Relaxed structures from a DFT study of these cases:
- an O vacancy with added N near the interface of amorphous SiO2 on amorphous InGaZnO4
- an O vacancy near the interface of amorphous SiO2 on amorphous InGaZnO4

They can include metastable forms and reference structures, such as a clean host or a free molecule. Learned potentials proposed many of the starting structures, and made any amorphous part.

A periodic cell (Ga20In20NO149Si35Zn20, charge -1), relaxed in HSE06:
245
Lattice="11 0 0 0 11 0 0 0 26.3236" pbc="T T T"
O 7.611 10.075 0.091
Si 9.286 10.116 0.087
O 9.778 0.573 0.408
O 6.696 1.941 0.437
O 1.417 7.529 0.438
Zn 8.835 2.158 0.594
O 4.624 3.788 0.563
Zn 0.397 5.802 0.562
Ga 6.251 0.195 0.721
O 2.14 2.52 0.734
O 2.125 10.497 0.791
In 5.36 5.858 0.92
O 9.498 6.043 0.967
N 6.499 7.625 1.248
O 9.907 9.067 1.191
In 8.56 7.569 1.894
Ga 0.767 8.657 1.931
Zn 2.991 3.871 1.978
In 1.927 0.984 2.219
O 9.045 3.237 2.185
O 1.029 4.758 2.183
O 6.171 10.757 2.492
Zn 5.696 8.805 2.582
O 4.313 5.36 2.695
O 2.425 8.196 2.846
Ga 10.698 3.603 2.857
O 10.738 7.42 3.07
O 5.984 2.773 3.249
O 0.747 10.2 3.162
O 0.426 1.987 3.268
O 3.483 10.916 3.292
Zn 7.852 2.479 3.454
O 3.125 2.558 3.46
Zn 3.642 6.957 3.683
O 8.07 8.541 3.732
Ga 5.546 4.465 3.805
Zn 0.794 5.953 3.863
In 5.016 1.078 3.986
O 7.014 5.573 3.981
Ga 2.372 9.659 3.966
Zn 7.521 10.362 3.952
O 8.605 0.896 4.299
O 5.126 8.122 4.302
O 10.389 4.505 4.511
In 10.71 0.618 4.668
In 9.907 8.188 4.8
O 2.399 6.14 4.948
Zn 6.824 7.318 4.998
Ga 2.602 2.227 5.19
O 6.17 10.848 5.29
In 8.456 4.908 5.374
O 1.707 0.666 5.476
O 4.769 4.58 5.477
O 7.312 3.173 5.645
O 2.654 9.055 5.669
O 10.436 9.873 5.75
O 4.295 1.867 5.907
O 8.622 6.913 5.886
Zn 5.026 9.311 5.949
O 0.201 7.075 6.105
O 10.134 1.88 6.337
O 1.91 3.574 6.319
Zn 10.914 3.659 6.331
Ga 3.163 5.007 6.286
In 7.986 1.289 6.401
Ga 1.923 7.557 6.478
Ga 5.662 3.523 6.75
O 6.242 7.955 6.973
In 2.009 10.519 7.214
O 9.485 4.781 7.31
O 3.025 6.416 7.438
Ga 10.011 6.648 7.487
O 8.151 10.563 7.548
Ga 4.528 0.971 7.633
O 6.15 1.84 7.632
Zn 10.032 9.862 7.639
O 4.264 10.151 7.569
O 6.598 4.917 7.709
O 4.03 3.907 7.923
Ga 7.526 8.872 7.908
O 2.782 1.261 8.226
O 1.624 8.654 8.162
Zn 10.403 1.684 8.349
O 9.218 8.147 8.271
Ga 2.423 3.032 8.442
Zn 5.704 6.621 8.398
O 8.514 2.238 8.478
O 0.339 10.998 8.462
Ga 7.986 4.035 8.604
O 0.594 3.269 8.773
O 0.368 6.194 8.778
Ga 6.833 1.472 9.409
In 2.299 6.99 9.379
O 4.367 7.643 9.507
Ga 10.793 4.705 9.64
O 6.843 9.093 9.62
O 5.055 0.704 9.701
In 4.752 9.625 9.695
Zn 4.851 4.091 9.824
O 6.645 3.297 9.946
O 8.959 4.895 9.941
Zn 0.944 9.656 9.964
O 3.142 3.033 10.261
O 6.29 6.114 10.45
O 3.481 5.58 10.569
O 2.868 10.121 10.753
O 7.684 0.713 10.857
In 8.355 9.672 10.89
O 10.312 10.327 10.851
In 3.171 1.124 10.969
O 1.393 8.002 11.089
Ga 7.936 5.834 11.221
O 0.534 4.979 11.319
Ga 4.775 6.736 11.314
O 9.785 2.498 11.446
Zn 2.371 4.292 11.513
O 8.983 7.269 11.676
Ga 10.595 0.881 11.834
In 7.758 2.668 11.8
O 1.296 1.562 11.979
O 4.746 8.472 12.081
In 0.137 6.904 12.336
O 5.749 2.502 12.368
Zn 10.588 3.832 12.612
O 7.617 4.635 12.587
In 2.697 8.915 12.716
O 7.569 9.471 12.803
O 3.627 1.137 13.05
O 4.569 5.697 13.078
O 9.943 0.034 13.408
O 2.197 6.856 13.388
Si 5.132 1.537 13.543
O 2.455 4.167 13.452
Zn 8.512 7.896 13.531
Ga 5.756 9.192 13.53
O 5.938 0.128 13.669
Zn 7.918 0.204 13.688
O 10.256 5.491 13.652
O 10.406 8.373 13.696
O 1.376 10.114 13.771
In 5.968 4.219 13.885
Si 3.12 5.615 13.893
In 1.926 2.048 13.977
O 8.245 2.087 13.999
O 10.879 2.679 14.147
Si 10.839 9.863 14.145
O 6.674 7.777 14.426
O 4.09 9.224 14.522
O 5.122 2.539 14.782
Si 9.484 2.532 14.965
Si 9.768 5.437 15.187
O 8.665 6.626 15.417
O 9.104 4.008 15.53
O 6.36 5.307 15.514
O 3.414 5.631 15.485
Si 7.02 6.726 15.626
O 10.347 10.006 15.701
O 2.123 1.983 15.951
O 0.038 5.672 16.14
Si 4.068 9.692 16.084
O 9.73 1.53 16.205
O 5.379 10.61 16.293
O 2.751 10.498 16.529
O 7.892 10.772 16.502
Si 9.499 10.996 16.65
Si 3.59 5.119 17.014
Si 2.474 0.991 17.135
O 4.389 3.741 17.079
O 6.674 7.379 17.059
O 4.25 8.455 17.09
Si 6.506 0.194 17.263
O 6.308 1.792 17.42
O 2.092 4.96 17.634
Si 0.572 5.503 17.639
Si 5.278 7.494 17.874
O 3.781 1.418 18.009
Si 4.953 2.528 17.953
O 4.456 6.115 17.959
O 1.268 0.933 18.21
O 9.939 10.746 18.173
O 0.538 6.99 18.286
O 10.588 4.532 18.487
O 6.448 10.54 18.74
Si 10.925 0.699 19.039
O 10.075 2.054 19.273
O 5.742 8.078 19.32
O 5.333 3.084 19.431
O 2.573 8.103 19.598
Si 1.134 7.372 19.723
Si 10.324 3.563 19.754
Si 5.852 9.601 19.903
O 4.32 9.948 20.317
O 0.276 0.019 20.449
O 3.096 3.977 20.441
O 0.147 8.384 20.502
O 1.335 6.013 20.556
O 0.63 3.509 20.687
Si 4.676 3.829 20.686
O 9.084 4.087 20.674
O 5.224 5.341 20.882
Si 3.31 8.817 20.858
Si 1.755 4.561 21.094
O 6.704 9.783 21.25
Si 0.591 9.714 21.33
O 4.031 7.652 21.728
O 2.161 9.573 21.703
O 4.936 2.981 22.032
Si 4.984 6.397 22.083
Si 8.789 3.96 22.262
O 6.452 6.944 22.417
O 7.505 3.03 22.521
O 1.894 4.706 22.682
O 10.802 9.81 22.709
O 8.876 8.035 22.847
Si 6.739 10.351 22.786
O 6.064 0.818 22.891
Si 6.086 2.417 23.011
O 10.117 3.412 22.993
O 8.513 5.413 22.97
O 8.319 10.595 23.092
Si 7.827 6.877 23.221
O 4.323 5.575 23.334
Si 9.416 9.465 23.419
O 6.088 9.324 23.817
Si 2.86 5.105 23.9
O 5.76 2.884 24.526
Si 10.53 3.45 24.565
O 2.266 6.424 24.637
O 0.706 2.382 24.824
O 2.905 3.765 24.821
O 7.56 6.909 24.821
O 9.697 9.427 24.996
O 2.958 0.978 25.088
O 10.851 4.944 25.139
O 2.798 9.138 25.061
O 9.101 3.181 25.317
Si 2.213 2.404 25.442
In 8.668 5.27 25.629
Si 2.658 7.623 25.674
In 6.135 8.491 25.652
Si 3.146 10.531 25.875
Si 5.925 3.244 26.099
O 4.18 7.254 26.152
O 6.841 4.584 26.301
O 4.764 10.397 26.268

A periodic cell (Ga20In20NO149Si35Zn20, charge -1), relaxed in HSE06:
245
Lattice="11 0 0 0 11 0 0 0 26.3236" pbc="T T T"
O 6.809 4.601 0.042
O 7.546 10.083 0.084
Si 9.21 10.149 0.062
O 9.714 0.599 0.376
O 6.643 1.942 0.443
O 4.575 3.807 0.541
O 1.405 7.591 0.472
Zn 8.783 2.186 0.601
Ga 6.191 0.196 0.749
O 2.145 2.52 0.741
Zn 0.334 5.862 0.662
O 2.046 10.517 0.768
In 5.279 5.88 0.914
O 9.431 6.164 1.031
O 9.819 9.103 1.19
N 6.307 7.703 1.251
In 8.322 7.652 1.821
Ga 0.642 8.781 1.776
Zn 2.997 3.882 1.98
In 1.955 1.006 2.237
O 9.029 3.269 2.183
O 1.016 4.726 2.165
Zn 5.175 8.833 2.494
O 6.101 10.706 2.503
O 4.361 5.317 2.722
O 3.231 8.31 2.672
Ga 10.702 3.556 2.851
O 0.118 7.462 3.062
O 0.889 10.085 3.111
O 0.34 1.886 3.18
O 6.003 2.73 3.235
O 3.481 0.021 3.342
Zn 7.881 2.439 3.46
O 3.045 2.623 3.477
O 8.226 8.517 3.703
Ga 5.61 4.426 3.804
Zn 3.847 6.893 3.842
Ga 2.537 9.547 3.833
Zn 0.9 5.861 3.875
Zn 7.506 10.277 3.874
In 5.084 1.055 4.036
O 7.077 5.532 3.962
O 8.615 0.828 4.242
O 5.302 8.118 4.433
O 10.459 4.454 4.513
In 10.71 0.601 4.684
In 10.055 8.13 4.712
O 2.488 6.115 4.953
Zn 6.964 7.311 4.976
Ga 2.629 2.231 5.207
O 6.285 10.858 5.326
In 8.512 4.864 5.357
O 1.666 0.727 5.507
O 4.819 4.542 5.476
O 7.348 3.135 5.623
O 2.625 9.038 5.586
O 10.457 9.834 5.705
O 8.723 6.88 5.826
O 4.312 1.828 5.907
Zn 5.178 9.28 6.021
O 0.274 7.021 6.082
O 10.1 1.857 6.328
Ga 3.231 4.985 6.325
In 7.962 1.205 6.358
O 1.945 3.575 6.362
Zn 10.943 3.614 6.37
Ga 1.982 7.546 6.466
Ga 5.723 3.513 6.759
O 6.342 7.929 7.057
In 2.045 10.503 7.16
O 9.517 4.758 7.305
O 3.102 6.426 7.437
Ga 10.065 6.62 7.453
O 4.297 10.133 7.549
O 6.179 1.826 7.625
Zn 10.087 9.817 7.594
O 8.211 10.552 7.601
Ga 4.554 0.958 7.656
O 6.644 4.9 7.709
O 4.064 3.885 7.921
Ga 7.606 8.856 7.98
O 1.671 8.642 8.124
O 2.805 1.237 8.23
Zn 10.396 1.632 8.34
O 9.295 8.111 8.266
Ga 2.433 3.011 8.425
Zn 5.758 6.616 8.431
O 0.374 10.968 8.431
O 8.533 2.224 8.503
Ga 8.024 4.022 8.61
O 0.596 3.232 8.769
O 0.426 6.155 8.75
Ga 6.88 1.468 9.408
In 2.329 6.989 9.368
O 4.39 7.65 9.527
Ga 10.82 4.687 9.634
O 5.09 0.697 9.689
O 6.891 9.092 9.674
In 4.791 9.623 9.71
Zn 4.867 4.078 9.825
O 6.663 3.294 9.948
O 8.987 4.906 9.938
Zn 0.97 9.67 9.943
O 3.149 3.031 10.249
O 6.312 6.121 10.451
O 3.51 5.574 10.567
O 2.892 10.127 10.756
O 10.344 10.357 10.844
O 7.696 0.724 10.891
In 8.393 9.696 10.937
In 3.178 1.129 10.968
O 1.405 8.013 11.067
Ga 7.961 5.844 11.218
O 0.554 4.987 11.314
Ga 4.793 6.742 11.319
O 9.795 2.521 11.452
Zn 2.389 4.295 11.508
O 8.999 7.283 11.683
Ga 10.611 0.907 11.834
In 7.767 2.684 11.805
O 1.311 1.586 11.982
O 4.763 8.481 12.089
In 0.15 6.92 12.322
O 5.754 2.525 12.375
Zn 10.604 3.851 12.612
O 7.629 4.653 12.59
In 2.707 8.932 12.711
O 7.589 9.479 12.84
O 3.635 1.153 13.051
O 4.581 5.712 13.085
O 9.953 0.051 13.4
O 2.207 6.872 13.375
Si 5.138 1.553 13.545
O 2.466 4.182 13.451
Zn 8.525 7.894 13.549
Ga 5.765 9.205 13.541
O 10.267 5.511 13.648
O 5.945 0.143 13.665
Zn 7.924 0.224 13.696
O 10.421 8.387 13.688
O 1.385 10.129 13.773
In 5.978 4.232 13.889
Si 3.127 5.632 13.891
In 1.937 2.066 13.981
O 8.252 2.105 14.003
O 10.889 2.696 14.149
Si 10.845 9.879 14.139
O 6.666 7.784 14.438
O 4.093 9.249 14.525
O 5.128 2.551 14.788
Si 9.494 2.55 14.965
Si 9.774 5.454 15.181
O 8.666 6.641 15.409
O 9.112 4.026 15.528
O 6.366 5.313 15.526
O 3.407 5.655 15.486
Si 7.019 6.735 15.634
O 10.332 10.02 15.691
O 2.117 1.998 15.958
O 0.04 5.692 16.137
Si 4.067 9.718 16.087
O 9.738 1.546 16.204
O 5.37 10.65 16.293
O 2.748 10.516 16.541
O 7.883 10.805 16.506
Si 9.494 0.013 16.645
Si 3.58 5.145 17.016
Si 2.467 1.009 17.145
O 4.374 3.764 17.081
O 6.68 7.384 17.072
O 4.263 8.481 17.09
Si 6.497 0.227 17.268
O 6.298 1.823 17.44
O 2.084 4.991 17.642
Si 0.56 5.526 17.639
Si 5.28 7.513 17.878
O 3.771 1.443 18.022
Si 4.939 2.558 17.963
O 4.448 6.139 17.961
O 1.261 0.951 18.221
O 9.934 10.758 18.167
O 0.511 7.012 18.285
O 10.573 4.553 18.484
O 6.433 10.561 18.741
Si 10.907 0.721 19.035
O 10.051 2.075 19.259
O 5.733 8.101 19.327
O 5.308 3.127 19.44
O 2.539 8.128 19.597
Si 10.303 3.581 19.748
Si 1.102 7.395 19.723
Si 5.827 9.628 19.902
O 4.291 9.973 20.302
O 0.237 0.046 20.454
O 3.072 4.012 20.467
O 0.115 8.408 20.502
O 1.3 6.035 20.556
O 0.609 3.519 20.68
Si 4.654 3.87 20.699
O 9.072 4.105 20.678
O 5.196 5.385 20.898
Si 3.275 8.851 20.852
Si 1.718 4.583 21.099
Si 0.554 9.739 21.328
O 6.667 9.818 21.255
O 3.993 7.693 21.732
O 2.127 9.608 21.697
O 4.926 3.026 22.044
Si 4.933 6.433 22.1
Si 8.769 3.993 22.267
O 7.5 3.041 22.521
O 6.39 6.976 22.476
O 1.821 4.729 22.69
O 10.76 9.825 22.707
Si 6.696 10.386 22.79
O 6.031 0.856 22.9
O 8.823 8.057 22.855
Si 6.074 2.454 23.018
O 10.099 3.478 23.022
O 8.464 5.444 22.955
O 8.277 10.617 23.105
Si 7.784 6.894 23.246
O 4.241 5.615 23.337
Si 9.373 9.484 23.416
O 6.023 9.368 23.814
Si 2.784 5.139 23.906
O 5.759 2.936 24.532
Si 10.477 3.502 24.603
O 2.157 6.453 24.636
O 2.847 3.799 24.825
O 0.647 2.43 24.87
O 7.532 6.928 24.851
O 2.74 9.166 25.04
O 9.657 9.44 24.995
O 2.892 1.001 25.064
O 10.783 4.988 25.221
O 9.037 3.222 25.328
Si 2.168 2.433 25.45
Si 2.606 7.65 25.648
In 6.024 8.509 25.628
In 8.629 5.307 25.704
Si 3.079 10.561 25.856
Si 5.896 3.263 26.113
O 4.129 7.239 26.055
O 4.687 10.427 26.279

A periodic cell (Ga20In20NO149Si35Zn20, charge +2, net moment 1 μB), relaxed in HSE06:
245
Lattice="11 0 0 0 11 0 0 0 26.3236" pbc="T T T"
Si 9.318 10.026 0.068
N 5.15 7.199 0.152
O 7.631 9.76 0.217
O 6.88 1.732 0.317
O 9.697 0.49 0.443
O 4.824 3.441 0.518
O 3.898 7.452 0.532
O 1.317 7.56 0.503
Zn 8.896 2.15 0.597
Zn 0.355 5.729 0.559
Ga 6.32 0.062 0.734
O 2.13 2.588 0.748
O 9.401 5.992 0.84
O 2.409 10.543 0.888
In 5.584 5.298 1.139
O 10.087 9.028 1.115
In 8.988 7.515 1.973
Ga 0.825 8.713 2.019
Zn 2.566 3.917 2.142
In 1.876 1.04 2.224
O 8.882 3.221 2.196
O 0.761 4.779 2.263
O 5.897 10.641 2.439
O 3.93 5.221 2.597
Zn 4.369 9.36 2.747
Ga 10.482 3.575 2.948
O 2.498 8.431 2.912
O 6.511 5.484 3.041
O 0.669 10.295 3.102
O 0.291 1.972 3.249
O 5.801 2.664 3.198
O 10.764 7.473 3.193
O 7.998 8.519 3.397
O 2.944 2.536 3.533
Zn 7.695 2.502 3.483
O 3.393 10.906 3.475
Ga 5.174 4.298 3.707
Zn 3.429 6.87 3.661
Zn 7.326 10.268 3.795
In 4.98 1.042 4.117
Zn 0.557 5.856 4.088
Zn 6.602 7.161 4.139
O 8.417 0.815 4.235
O 4.939 8.079 4.175
Ga 2.07 9.872 4.262
In 10.514 0.599 4.615
O 10.195 4.438 4.607
In 9.619 8.069 4.933
O 2.262 6.065 4.976
Ga 2.483 2.113 5.266
O 8.104 6.735 5.263
O 6.11 10.702 5.281
O 1.598 0.497 5.466
O 7.189 3.101 5.501
O 4.726 4.585 5.452
O 10.299 9.797 5.637
In 8.266 4.816 5.688
O 2.492 8.95 5.745
O 4.209 1.828 5.94
Zn 5.065 9.12 6.024
O 0.004 6.943 6.129
O 10.018 1.811 6.312
O 1.827 3.499 6.347
Ga 3.101 4.945 6.323
In 7.886 1.196 6.378
Zn 10.831 3.584 6.408
Ga 1.762 7.459 6.525
Ga 5.561 3.458 6.758
O 6.185 7.93 7.134
In 2.008 10.395 7.343
O 9.482 4.799 7.372
O 2.886 6.341 7.462
O 6.111 1.784 7.589
O 6.67 4.827 7.58
Zn 10.008 9.799 7.572
O 4.2 10.069 7.579
O 8.138 10.519 7.562
Ga 4.495 0.88 7.707
Ga 10.143 6.54 7.749
O 3.984 3.873 7.896
O 9.154 8.04 8.032
Ga 7.464 8.869 7.997
O 2.724 1.218 8.179
O 1.441 8.521 8.187
Zn 10.308 1.579 8.382
O 0.277 10.916 8.448
O 8.456 2.215 8.471
Ga 2.358 2.975 8.452
Zn 5.745 6.604 8.481
Ga 7.909 3.987 8.719
O 0.511 3.171 8.77
O 0.414 6.039 8.944
Ga 6.789 1.461 9.423
In 2.303 6.954 9.448
O 4.329 7.614 9.544
O 5.025 0.669 9.665
O 6.88 9.111 9.731
Ga 10.767 4.531 9.794
In 4.766 9.577 9.829
O 6.564 3.287 9.93
Zn 4.772 4.04 9.89
O 8.94 4.897 9.959
Zn 0.869 9.633 10.057
O 3.074 2.987 10.241
O 6.313 6.128 10.428
O 3.509 5.515 10.595
O 2.828 10.115 10.747
O 7.641 0.75 10.872
O 10.288 10.408 10.892
In 3.095 1.106 11.035
In 8.337 9.758 11.045
O 1.376 7.993 11.113
Ga 7.941 5.847 11.269
Ga 4.79 6.711 11.347
O 0.541 4.934 11.405
O 9.763 2.542 11.463
Zn 2.37 4.249 11.563
O 8.992 7.277 11.711
Ga 10.58 0.933 11.929
In 7.736 2.622 11.899
O 1.274 1.628 12.031
O 4.772 8.507 12.041
O 5.697 2.524 12.35
In 0.145 6.91 12.394
O 7.597 4.62 12.592
Zn 10.547 3.852 12.698
In 2.705 8.918 12.764
O 7.619 9.505 12.952
O 3.603 1.132 13.076
O 4.595 5.723 13.075
O 2.216 6.863 13.382
O 9.929 0.06 13.476
Si 5.116 1.541 13.533
O 2.501 4.173 13.487
Ga 5.774 9.195 13.538
O 5.94 0.146 13.626
Zn 8.54 7.888 13.592
O 10.251 5.522 13.694
O 10.434 8.404 13.736
O 1.384 10.161 13.753
In 5.961 4.221 13.923
Si 3.148 5.634 13.902
Zn 7.904 0.196 14.013
In 1.933 2.078 14.045
O 8.247 2.125 14.078
O 10.878 2.693 14.186
Si 10.863 9.897 14.185
O 6.62 7.703 14.365
O 4.094 9.219 14.5
O 5.126 2.528 14.781
Si 9.497 2.587 15.034
Si 9.784 5.5 15.24
O 8.659 6.678 15.411
O 3.466 5.674 15.48
O 9.146 4.066 15.599
O 6.401 5.275 15.551
Si 7.006 6.722 15.608
O 10.436 10.062 15.76
O 2.114 2.032 16.012
Si 4.083 9.709 16.062
O 0.053 5.797 16.169
O 5.419 10.612 16.203
O 9.777 1.596 16.27
O 7.944 10.842 16.344
O 2.786 10.543 16.495
Si 9.555 0.054 16.675
O 4.408 3.747 17.043
Si 3.621 5.13 17.001
O 6.668 7.42 17.014
O 4.257 8.487 17.084
Si 6.546 0.218 17.158
Si 2.498 1.008 17.16
O 6.332 1.803 17.372
O 2.123 4.973 17.605
Si 0.641 5.603 17.646
Si 5.284 7.507 17.845
Si 4.985 2.546 17.923
O 3.819 1.43 18.019
O 4.478 6.125 17.951
O 1.3 0.886 18.238
O 9.896 10.844 18.228
O 0.712 7.086 18.291
O 10.65 4.665 18.519
O 6.559 10.499 18.592
Si 10.946 0.764 19.076
O 10.182 2.17 19.299
O 5.782 8.067 19.286
O 5.386 3.147 19.383
O 2.749 8.207 19.611
Si 1.304 7.483 19.722
Si 10.421 3.682 19.769
Si 6.017 9.591 19.794
O 3.16 4.06 20.446
O 4.557 10.017 20.366
O 0.284 0.12 20.513
O 0.316 8.502 20.491
Si 4.744 3.917 20.626
O 1.483 6.15 20.604
O 0.699 3.664 20.744
O 9.173 4.212 20.689
O 5.289 5.433 20.839
Si 3.48 8.929 20.867
O 7.041 9.739 21.024
Si 1.856 4.686 21.127
Si 0.745 9.82 21.332
O 2.33 9.739 21.667
O 4.148 7.749 21.782
O 5.025 3.103 21.991
Si 5.094 6.471 22.05
Si 8.916 4.028 22.261
O 6.289 0.893 22.408
O 6.587 6.98 22.383
O 7.605 3.165 22.542
Si 6.977 10.446 22.48
O 2.035 4.846 22.731
Si 6.201 2.425 22.837
O 9.009 8.087 22.776
O 0.016 9.81 22.765
O 10.229 3.457 22.993
O 8.518 10.671 22.95
O 8.658 5.464 23.078
Si 7.959 6.952 23.175
Si 9.565 9.516 23.341
O 4.487 5.666 23.357
O 6.192 9.53 23.528
Si 3.045 5.164 23.929
O 5.846 2.585 24.409
Si 10.691 3.456 24.545
O 0.895 2.419 24.761
O 2.555 6.453 24.827
O 7.66 7.031 24.789
O 3.076 3.83 24.859
O 9.686 9.434 24.943
O 3.1 1.035 25.145
O 10.973 4.973 25.116
O 2.83 9.16 25.109
O 9.303 3.145 25.341
In 6.266 8.616 25.254
In 8.715 5.214 25.416
Si 2.362 2.477 25.459
Si 2.554 7.722 25.796
Si 6.072 2.998 25.94
Si 3.28 10.578 25.866
O 6.948 4.396 26.075
O 4.904 10.306 26.114

A periodic cell (Ga20In20NO149Si35Zn20, charge +3), relaxed in HSE06:
245
Lattice="11 0 0 0 11 0 0 0 26.3236" pbc="T T T"
N 5.105 7.096 0.112
Si 9.339 10.001 0.072
O 6.921 1.68 0.229
O 3.9 7.043 0.206
O 7.639 9.73 0.224
O 9.704 0.466 0.45
O 1.317 7.537 0.44
O 4.855 3.332 0.478
Zn 8.92 2.132 0.609
Zn 0.319 5.662 0.594
Ga 6.34 0.052 0.751
O 2.146 2.599 0.773
O 9.365 5.988 0.831
O 2.34 10.543 0.842
O 10.123 9.004 1.105
In 5.694 5.09 1.226
In 9.026 7.508 2.004
Ga 0.865 8.71 2.017
In 1.874 1.032 2.229
O 8.871 3.188 2.214
Zn 2.556 3.913 2.199
O 0.749 4.757 2.283
O 5.949 10.658 2.454
O 3.98 5.183 2.583
O 2.569 8.41 2.825
Zn 4.46 9.369 2.835
Ga 10.469 3.549 2.98
O 6.559 5.445 3.088
O 0.704 10.27 3.112
O 5.816 2.672 3.199
O 10.81 7.462 3.188
O 0.281 1.941 3.253
O 8.045 8.533 3.422
O 3.407 10.91 3.421
Zn 7.714 2.474 3.543
O 2.946 2.531 3.568
Zn 3.44 6.848 3.651
Ga 5.189 4.287 3.773
Zn 7.328 10.258 3.874
In 4.976 1.054 4.125
Zn 0.548 5.836 4.148
O 4.97 8.005 4.136
Zn 6.651 7.16 4.176
O 8.431 0.791 4.323
Ga 2.112 9.876 4.261
O 10.191 4.411 4.628
In 10.543 0.582 4.657
O 2.295 6.037 4.963
In 9.664 8.081 4.95
O 5.994 10.617 5.243
Ga 2.508 2.119 5.314
O 8.159 6.73 5.26
O 1.657 0.478 5.469
O 7.209 3.083 5.512
O 4.757 4.598 5.495
In 8.255 4.819 5.742
O 2.618 8.926 5.704
O 10.461 9.759 5.655
O 4.25 1.856 5.958
O 0.051 6.909 6.101
Zn 4.993 9.085 6.055
O 10.093 1.797 6.355
O 1.847 3.512 6.37
Zn 10.853 3.588 6.441
Ga 3.124 4.949 6.352
In 7.971 1.257 6.467
Ga 1.806 7.465 6.5
Ga 5.569 3.438 6.795
O 6.181 7.913 7.121
O 9.518 4.793 7.385
In 2.024 10.388 7.354
O 8.196 10.466 7.448
O 2.933 6.366 7.459
O 6.133 1.759 7.624
O 6.713 4.802 7.568
Zn 10.062 9.767 7.588
O 4.192 10.069 7.631
Ga 4.501 0.876 7.735
Ga 10.182 6.535 7.735
O 4.003 3.88 7.922
O 9.166 8.019 7.988
Ga 7.476 8.864 7.961
O 2.725 1.24 8.147
O 1.429 8.508 8.113
Zn 10.351 1.574 8.451
O 8.483 2.209 8.492
Ga 2.373 2.986 8.484
Zn 5.727 6.646 8.507
O 0.305 10.9 8.488
Ga 7.924 3.983 8.747
O 0.525 3.176 8.803
O 0.442 6.032 8.935
In 2.295 6.985 9.442
Ga 6.754 1.478 9.477
O 4.312 7.647 9.561
O 4.999 0.693 9.701
O 6.893 9.156 9.69
Ga 10.769 4.546 9.809
O 6.566 3.306 9.941
Zn 4.775 4.069 9.923
In 4.772 9.599 9.873
O 8.944 4.924 9.965
Zn 0.866 9.696 10.123
O 3.08 3 10.263
O 6.293 6.143 10.423
O 3.497 5.537 10.596
O 2.817 10.142 10.776
O 7.629 0.764 10.899
O 10.265 10.46 10.905
In 3.089 1.13 11.082
O 1.353 8.021 11.094
In 8.329 9.764 11.059
Ga 7.928 5.871 11.269
O 0.533 4.964 11.418
Ga 4.772 6.731 11.358
O 9.75 2.577 11.471
Zn 2.36 4.273 11.57
O 8.966 7.315 11.699
In 7.728 2.638 11.937
Ga 10.564 0.973 11.959
O 4.773 8.536 12.04
O 1.262 1.663 12.052
O 5.678 2.536 12.35
In 0.13 6.938 12.392
O 7.572 4.649 12.591
Zn 10.538 3.884 12.712
In 2.697 8.942 12.777
O 7.604 9.525 12.962
O 3.587 1.153 13.114
O 4.578 5.75 13.078
O 2.201 6.89 13.372
O 9.911 0.086 13.492
Si 5.107 1.564 13.549
O 2.485 4.199 13.494
O 5.929 0.168 13.64
Zn 8.523 7.904 13.599
Ga 5.763 9.219 13.553
O 10.218 5.556 13.692
O 10.416 8.428 13.726
O 1.366 10.182 13.746
In 5.945 4.252 13.931
Si 3.13 5.661 13.904
Zn 7.891 0.211 14.034
In 1.918 2.112 14.071
O 8.232 2.147 14.088
O 10.861 2.717 14.195
Si 10.848 9.916 14.186
O 6.599 7.716 14.363
O 4.073 9.233 14.501
O 5.126 2.557 14.79
Si 9.481 2.61 15.047
Si 9.762 5.528 15.242
O 8.639 6.706 15.421
O 3.447 5.703 15.48
O 9.132 4.091 15.606
O 6.386 5.296 15.563
Si 6.985 6.745 15.614
O 10.43 10.071 15.762
O 2.088 2.062 16.037
Si 4.055 9.72 16.066
O 0.038 5.829 16.161
O 5.406 10.601 16.206
O 9.758 1.608 16.274
O 7.933 10.843 16.332
O 2.769 10.571 16.497
Si 9.543 0.061 16.671
O 4.389 3.759 17.027
Si 3.598 5.139 16.995
O 6.632 7.451 17.011
Si 6.535 0.218 17.15
O 4.209 8.493 17.085
Si 2.483 1.031 17.177
O 6.323 1.804 17.345
O 2.099 4.974 17.595
Si 0.621 5.611 17.635
Si 5.246 7.517 17.839
Si 4.985 2.56 17.897
O 3.814 1.45 18.024
O 4.451 6.129 17.953
O 9.883 10.84 18.222
O 1.29 0.902 18.263
O 0.699 7.081 18.309
O 10.62 4.664 18.492
O 6.55 10.509 18.59
Si 10.921 0.765 19.074
O 10.134 2.163 19.293
O 5.426 3.179 19.343
O 5.743 8.072 19.283
O 2.739 8.216 19.624
Si 10.396 3.677 19.738
Si 1.304 7.47 19.735
Si 6.003 9.592 19.782
O 3.158 4.014 20.351
O 4.554 10.033 20.378
O 0.242 0.108 20.513
O 0.314 8.475 20.52
Si 4.742 3.931 20.57
O 1.51 6.13 20.608
O 0.689 3.636 20.691
O 9.18 4.234 20.692
O 5.222 5.463 20.82
Si 3.466 8.953 20.871
O 7.043 9.705 21.007
Si 1.866 4.637 21.055
Si 0.726 9.818 21.329
O 2.312 9.763 21.669
O 4.124 7.778 21.807
O 5.035 3.135 21.947
Si 5.063 6.492 22.038
O 6.3 0.906 22.298
Si 8.929 4.027 22.257
O 6.567 6.977 22.362
Si 6.953 10.45 22.437
O 7.622 3.16 22.534
O 2.073 4.717 22.664
Si 6.206 2.424 22.766
O 8.986 8.073 22.788
O 10.996 9.805 22.767
O 10.243 3.467 23
O 8.477 10.647 22.974
O 8.642 5.457 23.1
Si 7.93 6.939 23.164
Si 9.546 9.505 23.338
O 4.473 5.691 23.369
O 6.098 9.591 23.492
Si 3.022 5.138 23.863
O 5.829 2.54 24.338
Si 10.711 3.45 24.549
O 2.411 6.495 24.616
O 0.929 2.429 24.771
O 7.591 7.029 24.779
O 3.067 3.892 24.904
O 9.68 9.408 24.942
O 10.979 4.974 25.121
O 2.848 9.171 25.078
O 3.151 1.062 25.171
In 6.32 8.686 25.203
O 9.33 3.135 25.356
In 8.72 5.202 25.395
Si 2.388 2.501 25.488
Si 2.367 7.739 25.583
Si 6.088 2.93 25.862
Si 3.281 10.594 25.877
O 6.94 4.354 26.009
O 4.896 10.251 26.161
